Relaxed structures from a DFT study of these cases:
- C on O's site with added H near the interface of amorphous SiO2 on amorphous InGaZnO4 (model 2)
- C on O's site near the interface of amorphous SiO2 on amorphous InGaZnO4 (model 2)

They can include metastable forms and reference structures, such as a clean host or a free molecule. Learned potentials proposed many of the starting structures, and made any amorphous part.

A periodic cell (CGa20HIn20O149Si35Zn20, net moment 1 μB), relaxed in r2SCAN:
246
Lattice="11 0 0 0 11 0 0 0 26.7144" pbc="T T T"
In 8.387 5.796 0.095
In 10.99 9.033 0.08
Zn 9.019 1.162 0.236
O 6.981 1.459 0.151
O 3.52 9.059 0.16
O 7.239 3.961 0.541
Zn 10.713 3.526 0.619
O 6.688 6.916 0.744
O 6.793 9.497 0.914
Zn 5.9 0.193 1.008
O 9.737 10.548 0.994
Ga 2.539 10.524 1.113
Zn 2.662 7.568 1.25
O 9.723 7.81 1.305
Zn 2.343 2.549 1.728
O 3.947 6.236 1.688
O 4.224 0.054 1.799
O 9.53 2.411 1.791
O 1.435 9.179 1.819
O 1.01 4.074 2.019
O 9.066 5.329 2.096
O 1.616 0.849 2.164
In 8.479 9.229 2.272
Zn 10.554 0.725 2.45
Zn 10.692 6.555 2.364
In 7.881 3.435 2.586
In 5.708 6.654 2.595
O 1.476 6.832 2.94
O 3.525 3.324 2.963
In 2.823 5.239 3.184
O 6.588 1.988 3.347
O 7.456 7.635 3.456
Ga 4.554 10.253 3.461
O 8.924 10.817 3.54
O 6.738 5.06 3.64
Ga 1.616 8.585 3.641
O 3.524 8.746 3.703
In 0.044 3.603 3.793
Ga 8.476 5.98 3.839
O 6.354 10.182 3.754
Zn 4.805 2.386 4.012
O 0.146 1.632 4.25
Zn 1.906 0.826 4.267
Ga 7.345 0.664 4.431
O 9.13 4.066 4.402
O 4.424 6.248 4.413
O 10.052 6.735 4.426
O 3.85 0.618 4.486
O 0.904 10.008 4.617
Zn 10.071 0.086 5.148
O 1.527 4.635 5.071
Zn 6.872 8.675 5.112
Ga 5.715 5.132 5.327
Ga 3.705 7.706 5.45
O 1.779 7.769 5.541
O 8.62 1.342 5.644
O 4.554 3.632 5.59
O 5.019 9.001 5.961
Ga 2.75 3.607 6.119
In 0.231 6.323 6.117
O 6.64 6.722 6.118
O 8.297 9.562 6.095
O 6.166 0.953 6.216
O 2.346 1.789 6.263
In 9.024 3.241 6.411
O 7.027 4.215 6.4
In 4.293 0.061 6.499
Ga 1.073 9.468 6.459
O 10.965 10.956 6.927
O 3.966 6.659 7.021
O 9.538 5.299 7.116
Zn 6.137 2.675 7.249
O 2.678 9.872 7.248
Zn 7.851 0.378 7.282
Ga 7.723 5.783 7.316
Ga 0.876 1.469 7.396
O 10.879 3.007 7.407
O 10.853 8.303 7.434
Zn 5.56 7.731 7.481
Ga 9.035 8.827 7.572
O 2.784 4.098 7.883
O 8.028 2.258 8.119
O 1.056 6.084 8.171
Ga 2.957 5.936 8.347
O 8.194 7.39 8.357
O 4.418 0.597 8.569
Zn 0.021 4.477 8.672
Zn 3.329 2.485 8.843
O 8.355 10.113 8.778
O 5.384 3.047 8.982
O 5.404 8.707 9.05
O 1.663 1.405 9.062
O 7.171 5.234 9.059
Ga 0.647 7.794 9.214
In 3.531 9.694 9.152
O 2.562 7.733 9.538
Ga 8.592 2.676 9.796
O 4.141 5.727 9.798
Ga 8.706 6.15 9.803
Ga 5.634 4.627 9.899
O 0.484 9.549 10.014
Zn 9.819 10.553 10.011
O 9.481 4.361 10.122
O 9.954 1.487 10.151
O 10.327 7.033 10.237
In 7.03 8.92 10.283
In 5.261 1.317 10.407
Ga 0.689 1.972 10.489
O 3.671 2.611 10.826
O 1.046 3.8 10.773
O 3.486 10.572 11.038
O 7.335 2.123 11.072
Ga 3.695 7.07 11.109
O 7.878 7.096 11.173
O 6.082 10.596 11.296
O 8.722 9.708 11.512
Ga 2.736 3.908 11.622
O 5.866 4.721 11.735
In 1.563 10.086 11.711
Zn 10.575 4.647 11.863
O 5.3 7.841 11.851
O 0.92 1.07 12.058
O 2.97 5.677 12.217
In 9.655 7.912 12.243
O 2.707 8.252 12.269
In 7.623 0.376 12.413
Zn 6.894 3.359 12.631
In 4.399 9.631 12.732
O 10.782 6.256 12.848
In 6.687 6.383 12.756
Zn 1.468 7.019 13.142
O 0.295 9.037 13.273
O 10.299 3.338 13.447
O 2.59 3.409 13.396
O 8.082 4.694 13.44
O 6.153 1.812 13.451
O 8.954 0.678 13.845
In 0.964 2.064 13.846
O 8.174 7.536 13.838
O 2.425 10.483 13.777
In 3.478 5.063 14.233
O 5.581 10.458 14.188
O 5.277 6.213 14.395
Si 9.199 4.044 14.464
Si 1.125 9.835 14.457
Si 5.596 0.98 14.737
O 0.158 0.051 14.976
O 2.174 6.474 15.084
Si 9.516 10.954 15.137
O 4.141 1.525 15.225
O 8.989 9.455 15.347
O 8.302 3.03 15.385
Si 8.165 8.077 15.364
H 0.188 5.122 15.561
O 4.014 8.225 15.614
O 1.63 2.493 15.693
C 10.122 5.001 15.737
Si 5.294 7.233 15.693
O 1.419 8.889 15.727
O 6.59 8.154 15.773
O 6.591 1.161 16.02
Si 3.152 2.418 16.118
O 3.888 3.981 16.137
Si 2.51 7.753 16.05
O 9.179 0.779 16.475
Si 7.985 1.864 16.456
O 8.814 7.203 16.539
O 5.097 6.22 16.942
Si 9.436 5.862 17.192
Si 4.664 4.739 17.412
O 2.511 7.531 17.639
O 3.138 1.979 17.659
O 5.936 3.894 17.849
O 7.983 2.422 17.972
O 8.264 5.064 17.983
O 10.522 6.309 18.306
O 0.732 0.826 18.429
Si 7.41 3.815 18.529
O 3.647 4.83 18.638
Si 2.01 1.809 18.797
Si 2.6 7.943 19.206
O 1.401 3.226 19.284
O 9.872 9.804 19.316
O 3.01 9.485 19.455
Si 10.855 0.091 19.595
Si 10.89 6.614 19.849
O 1.189 7.566 19.875
O 2.9 1.113 19.962
O 3.707 7.062 19.966
O 7.359 3.802 20.141
Si 3.834 5.469 20.126
O 9.928 1.181 20.383
Si 2.574 10.635 20.524
O 0.16 5.186 20.589
O 9.754 7.492 20.608
O 0.976 10.543 20.642
Si 1.294 4.026 20.692
O 5.299 5.25 20.693
Si 9.318 9.047 20.688
O 2.698 4.772 21.03
O 7.722 9.102 21.022
Si 6.499 4.429 21.368
Si 9.396 0.658 21.834
O 1.039 2.892 21.817
O 7.774 0.593 21.947
O 9.844 10.056 21.9
O 3.213 10.513 21.972
O 5.831 3.255 22.252
O 7.361 5.443 22.25
Si 7.251 10.062 22.274
O 5.662 9.909 22.357
O 10.04 1.602 22.968
Si 4.396 10.631 23.041
Si 0.484 2.307 23.208
O 4.859 1.123 23.428
O 9.63 5.014 23.418
O 8.769 7.421 23.378
Si 8.253 5.881 23.526
Si 5.291 2.655 23.631
O 7.855 9.772 23.759
O 1.385 1.236 24.044
O 3.939 3.393 24.198
O 0.502 3.521 24.259
O 0.939 6.043 24.294
Si 8.863 8.671 24.406
O 3.861 9.922 24.379
Si 10.783 4.927 24.519
O 6.454 2.85 24.755
O 3.224 7.356 24.823
O 7.546 5.63 24.927
O 10.313 9.147 24.852
Si 2.055 6.394 25.412
Si 3.995 8.675 25.385
O 5.582 8.356 25.454
Si 1.205 1.279 25.671
Si 3.455 3.542 25.734
O 8.155 8.181 25.812
O 2.741 4.975 25.937
O 10.23 4.935 26.065
O 10.783 1.846 26.201
O 2.379 2.374 26.269
O 1.531 10.818 26.273
Si 6.366 2.923 26.377
O 1.3 7.167 26.612
Si 6.728 8.267 26.559
O 4.759 3.193 26.677

A periodic cell (CGa20HIn20O149Si35Zn20, charge +3), relaxed in r2SCAN:
246
Lattice="11 0 0 0 11 0 0 0 26.7144" pbc="T T T"
In 10.981 9.002 0.038
In 8.398 5.852 0.113
O 3.497 9.017 0.144
Zn 9.021 1.146 0.222
O 6.996 1.496 0.153
Zn 10.723 3.524 0.567
O 7.221 4 0.568
O 6.65 6.926 0.746
Zn 5.885 0.218 0.946
O 6.744 9.502 0.909
O 9.719 10.511 0.963
Ga 2.532 10.479 1.081
Zn 2.657 7.526 1.23
O 9.696 7.751 1.242
Zn 2.357 2.5 1.706
O 3.922 6.188 1.717
O 4.223 0.011 1.764
O 9.585 2.407 1.828
O 1.431 9.136 1.813
O 1.038 4.047 1.974
O 1.609 0.801 2.144
O 9.079 5.306 2.098
In 8.45 9.172 2.212
Zn 10.689 6.541 2.333
Zn 10.558 0.643 2.414
In 7.876 3.412 2.549
In 5.692 6.614 2.594
O 1.447 6.791 2.981
O 3.431 3.231 3.085
In 2.78 5.181 3.163
O 6.6 1.935 3.294
O 7.441 7.591 3.442
Ga 4.562 10.181 3.403
O 8.927 10.724 3.507
O 6.734 5.023 3.642
Ga 1.629 8.548 3.618
In 10.986 3.47 3.658
O 3.532 8.678 3.727
Ga 8.477 5.953 3.814
O 6.348 10.106 3.775
Zn 4.83 2.308 3.976
Zn 1.914 0.751 4.21
Ga 7.361 0.599 4.348
O 0.145 1.541 4.258
O 3.858 0.545 4.433
O 9.133 4.028 4.369
O 10.014 6.759 4.428
O 4.41 6.168 4.469
O 0.932 9.922 4.648
O 1.489 4.551 5.035
Zn 6.9 8.619 5.112
Zn 10.077 10.97 5.106
Ga 5.747 5.081 5.32
Ga 3.709 7.63 5.476
O 8.619 1.247 5.586
O 4.61 3.541 5.619
O 1.784 7.681 5.611
Ga 2.757 3.487 5.978
In 0.264 6.208 5.992
O 5.02 8.917 5.993
O 8.328 9.484 6.137
O 6.154 0.905 6.165
O 2.355 1.683 6.218
O 6.675 6.713 6.151
In 9.002 3.147 6.318
O 7.07 4.211 6.412
In 4.306 10.985 6.422
Ga 1.11 9.369 6.492
O 10.928 10.829 6.917
O 9.616 5.204 7.031
O 3.948 6.616 7.135
Zn 7.81 0.298 7.197
Zn 6.079 2.649 7.151
Ga 0.853 1.357 7.297
Ga 7.815 5.776 7.277
O 2.702 9.851 7.258
O 10.825 2.863 7.365
Zn 5.571 7.672 7.495
Ga 9.168 8.834 7.593
O 10.97 8.303 7.661
O 2.695 3.954 7.766
O 7.955 2.179 8.041
Ga 2.905 5.711 8.286
O 1.061 6.039 8.321
O 8.514 7.285 8.36
O 4.473 0.604 8.514
Zn 10.98 4.408 8.471
Zn 3.29 2.349 8.701
O 8.352 10.075 8.784
O 5.378 3.115 8.912
O 1.643 1.223 8.976
O 7.022 5.454 9.026
O 5.392 8.654 9.068
In 3.581 9.735 9.127
Ga 0.634 7.634 9.383
Ga 8.551 2.639 9.674
Ga 5.546 4.702 9.795
Ga 8.653 6.13 9.835
O 2.484 7.943 9.804
O 3.822 5.535 9.945
O 9.973 1.552 10.04
O 9.37 4.353 9.95
Zn 9.751 10.667 10.027
In 7.008 9.061 10.231
In 5.261 1.419 10.325
Ga 0.738 2.006 10.336
O 0.074 9.233 10.465
O 1.123 3.832 10.584
O 3.574 2.586 10.688
O 10.504 6.644 10.709
O 7.322 2.153 11.009
O 3.456 10.62 11.017
O 7.937 7.267 11.113
Ga 3.584 7.202 11.193
Ga 2.867 4.137 11.339
O 6.021 10.689 11.285
Zn 10.641 4.702 11.494
O 8.597 9.907 11.537
O 5.77 4.861 11.647
In 1.581 10.086 11.687
O 5.277 7.888 11.821
O 0.821 1.037 11.878
In 9.719 8.222 12.057
O 2.743 5.88 12.277
Zn 6.787 3.457 12.428
In 7.536 0.493 12.464
O 2.817 8.47 12.521
In 6.7 6.488 12.639
In 4.523 9.781 12.676
O 10.44 3.391 13.075
O 2.872 3.467 13.121
O 8.094 4.7 13.209
O 6.07 1.98 13.358
Zn 1.626 7.262 13.445
O 0.325 8.967 13.404
In 1.386 2 13.555
O 10.92 6.157 13.595
O 8.348 7.592 13.709
O 2.214 10.838 13.767
O 8.817 0.609 13.979
Si 9.314 4.051 14.057
In 3.532 5.087 14.162
O 5.669 10.641 14.194
O 5.365 6.211 14.346
C 10.579 5.393 14.527
Si 1.096 9.95 14.524
Si 5.608 1.193 14.706
O 0.061 0.012 15.144
O 4.119 1.592 15.22
O 2.351 6.54 15.206
O 8.784 3.234 15.347
Si 8.314 8.011 15.255
Si 9.446 10.94 15.269
O 1.654 2.721 15.412
H 0.228 5.395 15.42
O 9.033 9.392 15.553
Si 5.417 7.16 15.691
O 4.235 8.262 15.679
O 1.674 9.005 15.691
O 6.81 7.941 15.815
O 6.645 1.646 15.889
Si 3.095 2.517 16.055
O 3.884 4.033 16.122
Si 2.715 7.859 16.124
O 9.112 6.871 16.205
Si 8.122 2.116 16.363
O 9.056 0.822 16.555
O 5.197 6.161 16.934
Si 4.621 4.741 17.436
O 2.928 2.046 17.559
Si 9.128 6.237 17.641
O 2.63 7.672 17.706
O 8.154 2.787 17.834
O 5.835 3.834 17.949
O 7.946 5.364 18.131
O 0.62 0.875 18.435
O 10.402 6.456 18.488
Si 7.3 3.884 18.61
O 3.577 4.926 18.619
Si 1.892 1.863 18.778
O 1.318 3.291 19.286
Si 2.681 8.022 19.295
O 9.85 9.801 19.382
Si 10.8 0.127 19.637
O 3.068 9.552 19.573
O 2.854 1.191 19.889
O 1.238 7.618 19.898
O 3.742 7.086 20.049
Si 3.829 5.484 20.143
Si 10.949 6.704 20.067
O 7.378 3.775 20.196
O 9.854 1.21 20.404
O 5.311 5.191 20.625
O 0.965 10.608 20.645
Si 2.563 10.75 20.559
Si 1.294 4.03 20.732
O 0.181 5.233 20.663
O 9.803 7.564 20.782
Si 9.31 9.112 20.799
O 2.706 4.768 21.042
O 7.711 9.132 21.069
Si 6.468 4.405 21.417
O 1.027 2.886 21.826
Si 9.332 0.722 21.876
O 7.713 0.625 21.971
O 9.834 10.138 21.969
O 3.191 10.74 22.01
O 5.785 3.226 22.263
O 7.308 5.441 22.282
O 5.6 9.922 22.345
Si 7.189 10.095 22.307
O 9.981 1.681 22.987
Si 4.374 10.667 23.083
Si 0.453 2.324 23.229
O 9.601 5.052 23.411
O 8.686 7.449 23.375
O 4.93 1.097 23.57
Si 8.213 5.901 23.552
Si 5.291 2.655 23.679
O 7.802 9.807 23.784
O 1.344 1.233 24.042
O 3.919 3.377 24.209
O 0.483 3.543 24.265
O 0.918 6.054 24.277
Si 8.809 8.69 24.413
O 3.786 9.888 24.354
Si 10.755 4.948 24.513
O 6.462 2.928 24.773
O 3.215 7.315 24.811
O 10.275 9.141 24.828
O 7.531 5.647 24.961
Si 2.037 6.37 25.401
O 5.557 8.363 25.424
Si 3.965 8.648 25.361
Si 1.186 1.252 25.669
Si 3.435 3.524 25.743
O 8.119 8.202 25.824
O 2.703 4.948 25.942
O 10.212 4.95 26.061
O 10.768 1.831 26.199
O 2.371 2.338 26.275
O 1.504 10.784 26.258
Si 6.362 2.962 26.392
O 1.285 7.144 26.608
Si 6.679 8.271 26.551
O 4.743 3.187 26.695

A periodic cell (CGa20HIn20O149Si35Zn20, net moment 1 μB), relaxed in r2SCAN:
246
Lattice="11 0 0 0 11 0 0 0 26.7144" pbc="T T T"
O 7.032 1.462 0.103
In 8.436 5.83 0.107
In 0.028 9.014 0.057
O 3.532 9.046 0.138
Zn 9.077 1.129 0.197
O 7.285 3.969 0.517
Zn 10.74 3.51 0.596
O 6.725 6.942 0.753
O 6.807 9.516 0.923
Zn 5.955 0.247 1.045
O 9.776 10.513 0.984
Ga 2.573 10.518 1.08
Zn 2.692 7.544 1.233
O 9.744 7.748 1.249
Zn 2.383 2.546 1.694
O 3.973 6.221 1.722
O 4.264 0.015 1.793
O 9.558 2.375 1.761
O 1.469 9.167 1.799
O 1.033 4.043 2.006
O 1.655 0.843 2.13
O 9.084 5.296 2.099
In 8.502 9.164 2.247
Zn 10.581 0.69 2.424
Zn 10.706 6.52 2.37
In 7.895 3.389 2.549
In 5.735 6.633 2.613
O 3.572 3.304 2.94
O 1.494 6.809 2.927
In 2.839 5.21 3.202
O 6.599 1.904 3.276
Ga 4.565 10.195 3.449
O 7.481 7.586 3.479
O 8.935 10.732 3.529
Ga 1.649 8.552 3.627
O 6.745 5.013 3.657
O 3.546 8.688 3.728
In 0.057 3.546 3.777
Ga 8.494 5.918 3.844
O 6.354 10.099 3.8
Zn 4.822 2.324 3.993
Zn 1.917 0.762 4.24
O 0.15 1.563 4.223
Ga 7.353 0.594 4.389
O 9.124 3.989 4.368
O 10.066 6.685 4.421
O 3.858 0.564 4.471
O 4.439 6.195 4.485
O 0.937 9.944 4.634
Zn 10.088 0.006 5.126
O 1.544 4.576 5.054
Zn 6.883 8.607 5.159
Ga 5.747 5.077 5.351
Ga 3.702 7.635 5.514
O 8.61 1.243 5.618
O 4.582 3.555 5.605
O 1.787 7.697 5.572
O 5.012 8.92 6.019
Ga 2.756 3.523 6.081
In 0.217 6.292 6.135
O 6.144 0.904 6.2
O 6.667 6.693 6.208
O 8.294 9.473 6.186
O 2.344 1.704 6.255
In 8.988 3.147 6.361
O 7.041 4.187 6.449
Ga 1.092 9.376 6.495
In 4.283 10.997 6.494
O 10.94 10.845 6.919
O 9.561 5.184 7.059
Zn 6.089 2.627 7.227
O 3.905 6.61 7.154
Zn 7.802 0.283 7.256
O 2.682 9.824 7.29
Ga 0.857 1.362 7.367
O 10.836 2.877 7.361
Ga 7.777 5.746 7.374
Zn 5.539 7.651 7.539
O 10.91 8.222 7.528
Ga 9.115 8.801 7.653
O 2.703 4.005 7.847
O 7.972 2.168 8.087
Ga 2.868 5.795 8.405
O 0.978 6.019 8.368
O 8.505 7.249 8.461
O 4.438 0.558 8.582
Zn 10.931 4.369 8.563
Zn 3.287 2.381 8.793
O 8.308 10.046 8.838
O 1.636 1.266 9.038
O 5.348 3.073 8.958
O 7.004 5.392 9.106
O 5.392 8.624 9.108
In 3.552 9.661 9.188
Ga 0.578 7.629 9.435
Ga 8.553 2.594 9.749
O 2.493 7.763 9.712
Ga 5.514 4.647 9.89
O 9.375 4.323 10.015
O 3.82 5.496 10.013
Ga 8.616 6.101 9.96
O 9.959 1.473 10.1
Zn 9.695 10.569 10.136
O 0.18 9.311 10.204
In 6.974 9.005 10.34
In 5.262 1.369 10.397
Ga 0.709 1.953 10.441
O 1.073 3.783 10.675
O 3.58 2.538 10.768
O 10.447 6.668 10.863
O 7.307 2.112 11.051
O 3.362 10.482 11.081
O 7.825 7.181 11.234
Ga 3.449 7.123 11.267
O 5.968 10.628 11.345
Ga 2.813 4.026 11.463
Zn 10.634 4.738 11.617
O 5.733 4.755 11.74
O 8.599 9.764 11.653
In 1.442 10.036 11.708
O 5.093 7.858 11.932
O 0.846 1.055 12.025
O 2.647 5.749 12.322
In 7.481 0.395 12.539
Zn 6.913 3.43 12.511
In 9.524 7.986 12.478
O 2.518 8.275 12.506
In 6.529 6.443 12.736
In 4.276 9.705 12.847
O 2.775 3.389 13.251
O 10.438 3.611 13.263
O 8.092 4.787 13.262
O 0.148 9.163 13.298
O 6.067 1.98 13.397
Zn 1.333 7.062 13.487
In 1.081 2.173 13.702
O 8.961 0.969 13.776
O 2.338 10.591 13.826
O 7.948 7.61 13.888
O 10.559 6.577 14.098
In 3.445 5.064 14.223
O 5.641 10.629 14.178
Si 9.277 4.263 14.268
O 5.228 6.262 14.44
Si 1.035 9.916 14.48
Si 5.585 1.171 14.716
O 0.084 0.121 15.02
Si 9.446 0.154 15.057
O 8.708 9.723 15.103
O 4.102 1.579 15.223
C 10.226 5.591 15.184
O 2.224 6.439 15.264
O 8.601 3.272 15.369
H 0.161 5.07 15.435
Si 8.01 8.301 15.352
O 3.936 8.357 15.528
O 1.633 2.689 15.576
Si 5.193 7.337 15.691
O 1.329 8.876 15.678
O 6.617 1.536 15.931
O 6.474 8.268 15.865
Si 3.124 2.506 16.093
Si 2.484 7.826 16.081
O 3.909 4.031 16.153
O 9.12 0.911 16.437
Si 8.063 2.122 16.389
O 8.849 7.605 16.528
Si 9.557 6.208 16.905
O 4.904 6.385 16.963
Si 4.66 4.852 17.398
O 3.065 1.987 17.599
O 6.066 4.194 17.717
O 8.458 5.255 17.663
O 2.53 7.73 17.671
O 8.066 2.679 17.902
O 10.659 6.483 18.078
O 0.715 0.841 18.404
Si 7.545 4.123 18.381
O 3.703 4.795 18.671
Si 1.978 1.836 18.77
O 1.366 3.258 19.222
Si 2.615 8.021 19.256
O 9.875 9.837 19.265
Si 10.846 0.12 19.58
O 3.058 9.537 19.568
Si 10.89 6.683 19.682
O 2.885 1.179 19.943
O 1.185 7.626 19.878
O 7.454 4.183 19.995
O 3.703 7.072 19.955
Si 3.807 5.482 20.147
O 9.904 1.2 20.358
O 0.094 5.228 20.39
O 9.7 7.501 20.431
Si 1.218 4.072 20.616
Si 9.291 9.056 20.612
O 0.973 10.607 20.642
Si 2.572 10.722 20.568
O 5.234 5.263 20.797
O 2.609 4.823 20.997
O 7.701 9.104 20.967
Si 6.565 4.545 21.321
Si 9.381 0.653 21.804
O 0.933 2.957 21.753
O 9.826 10.046 21.839
O 7.76 0.59 21.899
O 3.203 10.664 22.023
O 6.043 3.262 22.173
Si 7.236 10.06 22.227
O 7.371 5.561 22.251
O 5.643 9.908 22.304
O 10.028 1.584 22.947
Si 4.44 10.692 23.039
Si 0.461 2.325 23.163
O 4.999 1.161 23.386
O 9.642 5.04 23.401
O 8.841 7.467 23.373
Si 8.288 5.943 23.527
Si 5.439 2.698 23.557
O 7.845 9.785 23.712
O 1.397 1.261 23.975
O 4.069 3.433 24.108
O 0.497 3.526 24.224
O 0.962 6.047 24.261
Si 8.878 8.725 24.395
O 3.929 9.988 24.389
Si 10.799 4.939 24.501
O 6.575 2.896 24.707
O 3.233 7.411 24.751
O 10.319 9.229 24.845
O 7.591 5.699 24.934
Si 2.102 6.409 25.352
O 5.599 8.352 25.449
Si 4.021 8.703 25.359
Si 1.259 1.293 25.612
Si 3.535 3.555 25.638
O 2.83 4.997 25.839
O 8.166 8.248 25.799
O 10.261 4.938 26.051
O 10.837 1.84 26.172
O 2.441 2.399 26.172
O 1.596 10.838 26.223
Si 6.437 2.933 26.328
O 4.824 3.192 26.598
O 1.35 7.156 26.574
Si 6.743 8.291 26.559

A periodic cell (CGa20HIn20O149Si35Zn20, charge +2, net moment 1 μB), relaxed in r2SCAN:
246
Lattice="11 0 0 0 11 0 0 0 26.7144" pbc="T T T"
O 4.735 3.176 0.005
In 10.977 9.004 0.034
In 8.411 5.85 0.143
O 3.464 9.029 0.097
Zn 9.023 1.143 0.245
O 6.992 1.485 0.192
Zn 10.73 3.511 0.612
O 7.216 3.987 0.596
O 6.64 6.922 0.755
Zn 5.87 0.19 0.929
O 6.736 9.484 0.922
O 9.726 10.507 0.988
Ga 2.533 10.469 1.093
Zn 2.666 7.517 1.211
O 9.703 7.746 1.249
Zn 2.376 2.495 1.733
O 3.931 6.199 1.748
O 1.458 9.116 1.834
O 4.228 10.988 1.785
O 9.584 2.39 1.85
O 1.05 4.03 2.02
O 9.093 5.307 2.122
O 1.628 0.793 2.171
In 8.458 9.18 2.221
Zn 10.578 0.652 2.438
Zn 10.708 6.562 2.361
In 7.895 3.416 2.575
In 5.707 6.622 2.619
O 1.47 6.784 3.009
O 3.474 3.232 3.093
In 2.808 5.178 3.203
O 6.628 1.957 3.367
Ga 4.593 10.194 3.437
O 7.463 7.6 3.458
O 8.969 10.727 3.533
Ga 1.697 8.54 3.641
In 0.033 3.487 3.738
O 6.761 5.033 3.677
O 3.598 8.671 3.744
Ga 8.501 5.958 3.841
O 6.382 10.125 3.811
Zn 4.85 2.318 4.038
Zn 1.95 0.755 4.242
O 0.179 1.542 4.292
Ga 7.414 0.603 4.369
O 9.156 4.026 4.399
O 10.047 6.756 4.441
O 3.893 0.543 4.489
O 4.448 6.166 4.503
O 0.995 9.924 4.671
O 1.535 4.559 5.096
Zn 6.929 8.623 5.137
Zn 10.112 10.975 5.146
Ga 5.78 5.083 5.363
Ga 3.77 7.619 5.524
O 8.641 1.249 5.634
O 1.868 7.69 5.621
O 4.632 3.553 5.664
In 0.299 6.275 6.039
O 5.058 8.919 6.038
Ga 2.789 3.499 6.072
O 8.36 9.501 6.13
O 6.72 6.72 6.181
O 6.169 0.932 6.273
O 2.398 1.683 6.279
In 9.018 3.16 6.356
O 7.09 4.217 6.467
Ga 1.18 9.388 6.51
In 4.331 10.987 6.501
O 10.982 10.831 6.949
O 9.648 5.231 7.036
Zn 6.117 2.671 7.245
O 4.023 6.585 7.195
Zn 7.837 0.336 7.251
Ga 7.865 5.798 7.317
Ga 0.889 1.367 7.359
O 10.862 2.876 7.361
O 2.75 9.833 7.354
Zn 5.626 7.682 7.544
O 10.99 8.235 7.531
Ga 9.207 8.848 7.577
O 2.771 3.937 7.865
O 8.035 2.231 8.133
O 1.115 6.037 8.323
Ga 2.967 5.714 8.375
O 8.525 7.337 8.398
Zn 10.994 4.431 8.452
O 4.522 0.566 8.622
Zn 3.341 2.288 8.794
O 8.445 10.129 8.769
O 1.661 1.262 9.032
O 5.38 3.107 9.016
O 7.155 5.412 9.063
O 5.513 8.676 9.113
In 3.663 9.682 9.237
Ga 0.698 7.699 9.327
Ga 8.685 2.702 9.76
O 2.593 7.811 9.768
Ga 5.697 4.698 9.873
Ga 8.735 6.192 9.899
O 9.542 4.422 9.98
O 3.905 5.434 10.041
Zn 9.889 10.68 9.984
O 0.332 9.396 10.145
O 10.066 1.577 10.197
In 7.153 9.116 10.238
In 5.425 1.401 10.385
Ga 0.835 2.018 10.471
O 10.547 6.816 10.641
O 1.325 3.814 10.678
O 3.591 2.343 10.86
O 7.428 2.214 11.069
O 7.938 7.305 11.167
O 3.507 10.492 11.169
Ga 3.114 4.137 11.314
Ga 3.459 7.156 11.333
Zn 0.005 5.008 11.387
O 6.143 10.666 11.359
O 8.788 9.904 11.526
O 5.951 4.848 11.678
In 1.543 10.028 11.697
O 5.142 7.825 11.937
O 1.11 1.09 12.014
O 2.552 5.78 12.307
In 9.611 8.152 12.351
In 7.698 0.502 12.48
Zn 7.018 3.525 12.598
O 2.636 8.347 12.588
In 6.666 6.546 12.722
In 4.478 9.646 12.861
O 3.785 3.571 12.994
In 2.701 1.767 13.133
O 8.238 5.005 13.107
O 10.593 3.92 13.153
O 0.285 9.208 13.345
O 6.267 1.98 13.427
O 10.487 6.439 13.454
Zn 1.346 7.153 13.493
H 0.265 3.468 13.7
O 8.057 7.846 13.834
O 8.996 0.826 13.938
Si 9.647 5.081 13.926
O 2.458 10.719 13.868
In 3.523 5.153 14.218
O 5.665 10.657 14.247
O 5.383 6.253 14.453
Si 1.132 10.023 14.544
Si 5.714 1.205 14.747
O 1.927 2.922 14.778
O 4.17 1.67 15.127
O 0.156 0.077 15.23
O 2.221 6.484 15.187
Si 9.534 0.13 15.264
Si 8.184 8.228 15.419
O 8.888 9.66 15.512
O 8.531 3.48 15.61
O 4.105 8.246 15.62
C 9.321 4.615 15.706
O 1.554 8.938 15.655
Si 5.366 7.23 15.784
Si 3.049 2.622 15.881
O 6.665 1.613 16.002
O 6.666 8.13 15.985
Si 2.602 7.807 16.095
O 3.853 4.068 16.178
O 9.049 7.198 16.309
O 9.178 1.04 16.544
Si 8.079 2.198 16.567
O 5.073 6.231 17.017
O 2.525 2.017 17.236
Si 9.209 5.816 17.155
Si 4.576 4.777 17.502
O 2.573 7.601 17.67
O 5.79 3.875 17.998
O 7.907 5.37 18.022
O 8.044 2.709 18.086
O 10.39 6.083 18.226
O 0.46 0.789 18.366
Si 1.731 1.788 18.619
Si 7.275 4.008 18.646
O 3.507 4.869 18.675
O 1.215 3.19 19.226
Si 2.49 7.926 19.262
O 9.777 9.739 19.319
Si 10.701 0.061 19.607
O 2.811 1.085 19.6
O 2.916 9.447 19.552
O 1.007 7.52 19.723
Si 10.745 6.516 19.763
O 3.503 7.017 20.112
O 7.308 3.969 20.243
Si 3.669 5.425 20.209
O 9.761 1.125 20.4
Si 2.502 10.734 20.449
O 9.598 7.398 20.503
O 0.036 5.132 20.569
O 0.905 10.649 20.628
Si 1.136 3.938 20.669
Si 9.203 8.962 20.671
O 5.128 5.206 20.79
O 2.545 4.648 21.05
O 7.612 9.027 21.016
Si 6.376 4.468 21.476
O 0.883 2.779 21.767
Si 9.286 0.57 21.856
O 9.755 9.966 21.88
O 3.196 10.847 21.88
O 7.666 0.52 21.953
O 5.8 3.2 22.291
O 5.535 9.866 22.304
Si 7.129 9.994 22.257
O 7.175 5.501 22.387
O 9.956 1.479 23.005
Si 4.322 10.656 23.008
Si 0.387 2.223 23.198
O 9.522 4.977 23.439
O 8.75 7.402 23.406
O 4.911 1.053 23.571
Si 8.177 5.888 23.593
Si 5.289 2.611 23.687
O 7.735 9.715 23.743
O 1.334 1.198 24.049
O 3.92 3.34 24.227
O 0.408 3.465 24.215
O 3.709 9.829 24.249
O 0.881 5.983 24.293
Si 8.797 8.677 24.403
Si 10.71 4.875 24.506
O 6.449 2.883 24.801
O 3.189 7.279 24.811
O 10.241 9.19 24.839
O 7.514 5.665 25.019
Si 3.93 8.639 25.313
Si 2.007 6.333 25.399
O 5.529 8.379 25.426
Si 1.175 1.242 25.673
Si 3.432 3.501 25.754
O 8.104 8.209 25.826
O 2.69 4.921 25.952
O 10.198 4.892 26.07
O 10.766 1.824 26.223
O 2.366 2.317 26.286
O 1.483 10.777 26.283
Si 6.356 2.949 26.419
Si 6.662 8.261 26.547
O 1.272 7.125 26.609
